Relaxed structures: Cu(111) on MgGa2O4(001) (spinel structure)

The metal film is strained to fit the substrate, and the learned potential PET-MAD placed it. DFT then relaxed the substrate's upper half and the film's two nearest planes, with the rest of the film rigid.

The substrate's slab alone (32 Ga, 16 Mg and 64 O atoms), relaxed in r2SCAN+rVV10:
112
Lattice="5.8832 5.8832 0 -11.7663 11.7663 0 0 0 26.3257" pbc="T T F"
O 0.004 2.979 5.5
O 0.004 5.614 5.52
O -5.88 8.862 5.5
O -0.006 9.092 5.522
O -5.879 11.498 5.52
O -0.005 11.727 5.5
O -5.889 14.975 5.522
O -5.889 17.61 5.5
O -2.819 3.093 5.712
O 2.822 3.097 5.731
O -3.066 5.73 5.709
O 3.059 5.731 5.735
O -8.702 8.976 5.712
O -3.061 8.98 5.731
O -8.949 11.613 5.709
O -2.824 11.614 5.735
Mg -1.439 1.466 5.757
Mg 1.44 1.476 5.753
Ga -1.409 4.402 5.764
Ga 1.422 4.412 5.784
Mg -7.322 7.349 5.757
Mg -4.443 7.359 5.753
Ga -7.292 10.286 5.764
Ga -4.461 10.296 5.784
Ga -1.426 10.294 5.784
Ga 1.407 10.305 5.764
Ga -7.309 16.177 5.784
Ga -4.476 16.188 5.764
Mg -0.001 7.354 6.497
Mg -5.885 13.237 6.497
O -4.273 4.397 7.688
O -1.611 4.428 7.688
O 1.621 4.428 7.716
O 4.261 4.395 7.716
O -10.156 10.281 7.688
O -7.494 10.312 7.688
O -4.262 10.312 7.716
O -1.622 10.278 7.716
Ga -2.906 5.873 7.773
Ga 2.908 5.879 7.814
O -4.199 7.348 7.779
O -1.558 7.348 7.798
O 1.556 7.36 7.799
O 4.197 7.361 7.781
Ga -2.91 8.829 7.816
Ga 2.905 8.835 7.774
Ga -8.789 11.757 7.773
Ga -2.975 11.763 7.814
O -10.082 13.231 7.779
O -7.441 13.232 7.798
O -4.327 13.243 7.799
O -1.686 13.244 7.781
Ga -8.793 14.712 7.816
Ga -2.978 14.718 7.774
Mg 0 4.412 8.787
Mg -5.883 10.296 8.787
Mg 0 10.296 8.787
Mg -5.883 16.179 8.787
Ga -1.467 1.504 9.755
O -2.935 5.97 9.774
O 2.935 6.099 9.793
Ga -4.417 7.321 9.757
Ga -1.461 7.318 9.798
Ga -7.35 7.388 9.755
Ga 1.46 7.39 9.798
O -2.936 8.61 9.794
O 2.935 8.739 9.774
O -8.819 11.853 9.774
O -2.948 11.982 9.793
Ga -10.3 13.204 9.757
Ga -7.344 13.202 9.798
Ga -4.423 13.273 9.798
O -8.819 14.493 9.794
O -2.948 14.622 9.774
O 0.015 0.151 9.858
O -0.016 2.79 9.859
O -5.868 6.034 9.858
O -0.016 6.023 9.886
O -5.899 8.673 9.859
O 0.015 8.685 9.886
O -5.9 11.906 9.886
O -5.868 14.568 9.886
Mg -2.942 4.412 11.073
Mg -8.825 10.296 11.073
O -1.318 1.354 11.843
O 1.317 1.589 11.843
Ga -0.002 2.989 11.79
Mg 2.936 2.972 11.82
Ga 0.009 5.821 11.811
Mg 2.946 5.853 11.819
O -7.201 7.237 11.843
O -4.566 7.472 11.843
Ga -5.885 8.872 11.79
Mg -2.947 8.855 11.82
Ga -0.009 8.887 11.81
Ga -5.874 11.705 11.811
Mg -2.937 11.736 11.819
Ga 0.001 11.72 11.79
Ga -5.892 14.77 11.81
Ga -5.882 17.603 11.79
O 1.319 7.231 11.864
O -1.319 7.479 11.863
O -4.565 13.114 11.864
O -7.202 13.362 11.863
O -1.205 4.409 12.051
O 1.432 4.408 12.072
O -7.088 10.292 12.051
O -4.452 10.291 12.072
O -1.433 10.301 12.072
O 1.203 10.301 12.051
O -7.316 16.184 12.072
O -4.68 16.184 12.051

The strained film alone (112 Cu atoms), relaxed in r2SCAN+rVV10:
112
Lattice="5.8832 5.8832 0 -11.7663 11.7663 0 0 0 26.3257" pbc="T T F"
Cu -0.827 1.033 14.235
Cu 1.484 1.663 14.235
Cu -2.508 2.714 14.235
Cu -0.197 3.344 14.235
Cu 2.115 3.974 14.235
Cu -4.189 4.395 14.235
Cu 4.426 4.605 14.235
Cu -1.878 5.025 14.235
Cu 0.434 5.655 14.235
Cu -5.87 6.075 14.235
Cu 2.745 6.286 14.235
Cu -3.559 6.706 14.235
Cu -1.247 7.336 14.235
Cu -7.551 7.756 14.235
Cu 1.064 7.966 14.235
Cu -5.239 8.387 14.235
Cu -2.928 9.017 14.235
Cu -9.232 9.437 14.235
Cu -0.617 9.647 14.235
Cu -6.92 10.068 14.235
Cu -4.609 10.698 14.235
Cu -10.912 11.118 14.235
Cu -2.298 11.328 14.235
Cu -8.601 11.749 14.235
Cu -6.29 12.379 14.235
Cu -3.979 13.009 14.235
Cu -7.971 14.06 14.235
Cu -5.66 14.69 14.235
Cu 0.507 0.687 16.355
Cu -1.174 2.368 16.355
Cu 1.137 2.998 16.355
Cu 3.449 3.629 16.355
Cu -2.855 4.049 16.355
Cu -0.543 4.679 16.355
Cu 1.768 5.31 16.355
Cu -4.536 5.73 16.355
Cu 4.079 5.94 16.355
Cu -2.224 6.36 16.355
Cu 0.087 6.991 16.355
Cu -6.217 7.411 16.355
Cu 2.398 7.621 16.355
Cu -3.905 8.041 16.355
Cu -1.594 8.671 16.355
Cu -7.897 9.092 16.355
Cu 0.717 9.302 16.355
Cu -5.586 9.722 16.355
Cu -3.275 10.352 16.355
Cu -9.578 10.773 16.355
Cu -0.964 10.983 16.355
Cu -7.267 11.403 16.355
Cu -4.956 12.033 16.355
Cu -2.645 12.664 16.355
Cu -8.948 13.084 16.355
Cu -6.637 13.714 16.355
Cu -4.325 14.345 16.355
Cu -6.006 16.026 16.355
Cu 0.162 2.021 18.475
Cu 2.473 2.652 18.475
Cu -1.519 3.702 18.475
Cu 0.792 4.333 18.475
Cu 3.103 4.963 18.475
Cu -3.2 5.383 18.475
Cu 5.415 5.593 18.475
Cu -0.889 6.014 18.475
Cu 1.422 6.644 18.475
Cu -4.881 7.064 18.475
Cu 3.734 7.274 18.475
Cu -2.57 7.694 18.475
Cu -0.259 8.325 18.475
Cu -6.562 8.745 18.475
Cu 2.053 8.955 18.475
Cu -4.251 9.375 18.475
Cu -1.939 10.006 18.475
Cu -8.243 10.426 18.475
Cu 0.372 10.636 18.475
Cu -5.932 11.056 18.475
Cu -3.62 11.687 18.475
Cu -9.924 12.107 18.475
Cu -1.309 12.317 18.475
Cu -7.612 12.737 18.475
Cu -5.301 13.368 18.475
Cu -2.99 13.998 18.475
Cu -6.982 15.049 18.475
Cu -4.671 15.679 18.475
Cu -0.819 1.041 20.531
Cu 1.492 1.671 20.531
Cu -2.5 2.722 20.531
Cu -0.189 3.352 20.531
Cu 2.123 3.982 20.531
Cu -4.181 4.403 20.531
Cu 4.434 4.613 20.531
Cu -1.869 5.033 20.531
Cu 0.442 5.663 20.531
Cu -5.862 6.084 20.531
Cu 2.753 6.294 20.531
Cu -3.55 6.714 20.531
Cu -1.239 7.344 20.531
Cu -7.542 7.765 20.531
Cu 1.072 7.975 20.531
Cu -5.231 8.395 20.531
Cu -2.92 9.025 20.531
Cu -9.223 9.446 20.531
Cu -0.609 9.656 20.531
Cu -6.912 10.076 20.531
Cu -4.601 10.706 20.531
Cu -10.904 11.126 20.531
Cu -2.29 11.336 20.531
Cu -8.593 11.757 20.531
Cu -6.282 12.387 20.531
Cu -3.97 13.017 20.531
Cu -7.963 14.068 20.531
Cu -5.651 14.698 20.531
